Orthorhombic Al2STe2 from first principles

Al2STe2 was modelled from Ga2STe2 (Imm2; itself a constructed crystal) by replacing Ga by Al.

Structure relaxed by r2SCAN in the program VASP. Relaxed separately: the hybrid HSE06 (VASP).

Computing times, on virtual CPUs of a shared Intel Xeon server
Method | k-points | One run
r2SCAN (VASP) | 6×6×6 | not given
r2SCAN+D3(BJ) (GPAW) | 6×6×6 | 4.1 min on 2 CPUs
LMBJ (VASP) | 6×6×6 | not given
M11 (VASP) | 3×3×3 | not given
HSE06 (VASP) | 4×4×4 | not given
One run is the wall time to compute the 5-atom cell from scratch, at fixed geometry with those k-points, plus any analysis of its bands, orbitals and charges, which differs between methods. Semilocal runs correct the energies, forces and stresses of HSE06 (VASP) for a coarse k-mesh, and a single run's time leaves them out.

Spin-orbit coupling is left out of the gap, though the crystal holds Te. The formation energy's elemental references include the S8 molecule. A mobility here is the drift mobility that phonons alone allow, with no impurities, defects or alloy disorder; a Hall mobility can be 0.6 to 2 times that. It is from the Boltzmann equation at the r2SCAN geometry, with bands fitted to a separate HSE06 run and spin–orbit coupling added. The phonons and couplings are PBEsol's, as the program for them takes no meta-GGA. The phonons are adjusted to match the speeds of sound and zone-centre vibrations of r2SCAN (VASP), and PBEsol's permittivity is lowered by a rule tuned to measured ones. In tests with r2SCAN the mobility was 0.7 to 1.2 times the highest measured one for the purest crystals (Si, Ge, GaAs and InP). Across 33 crystals this ratio was typically 1.3, as it was with PBEsol, and between 0.8 and 5 in four cases out of five. A change of under about 10% can be numerical. For electrons, two kinds of valley lie so close in energy that HSE06's usual error could change the mobility greatly. The HSE06 k-mesh is coarse, which can put its gap about 0.05 eV off.

data_Al2STe2
_symmetry_space_group_name_H-M 'Imm2'
_symmetry_Int_Tables_number 44
_cell_length_a 4.147
_cell_length_b 12.063
_cell_length_c 5.921
_cell_angle_alpha 90
_cell_angle_beta 90
_cell_angle_gamma 90
loop_
_atom_site_label
_atom_site_fract_x
_atom_site_fract_y
_atom_site_fract_z
S1 0 0 0.2104
Al1 0 0.1496 0.9988
Te1 0 0.3412 0.2174

Property | Method and value
Band gap (eV) | r2SCAN gives 2.82, HSE06 gives 3.29
Formation energy (eV/atom) | r2SCAN gives −0.755, HSE06 gives −0.743
Volume per atom (Å³) | r2SCAN gives 29.62, HSE06 gives 29.70
Electron mobility at 300 K (mean over directions), in cm²/(V s) | r2SCAN gives 101

In r2SCAN the gap is indirect; the valence edge is mainly S p and Te p. M11 typically makes a semiconductor's gap 4.2 eV too wide. The hybrid M11 in the program VASP disagrees on the band gap, giving 7.80 eV.

At 0 K, r2SCAN finds no imaginary vibration at the zone centre.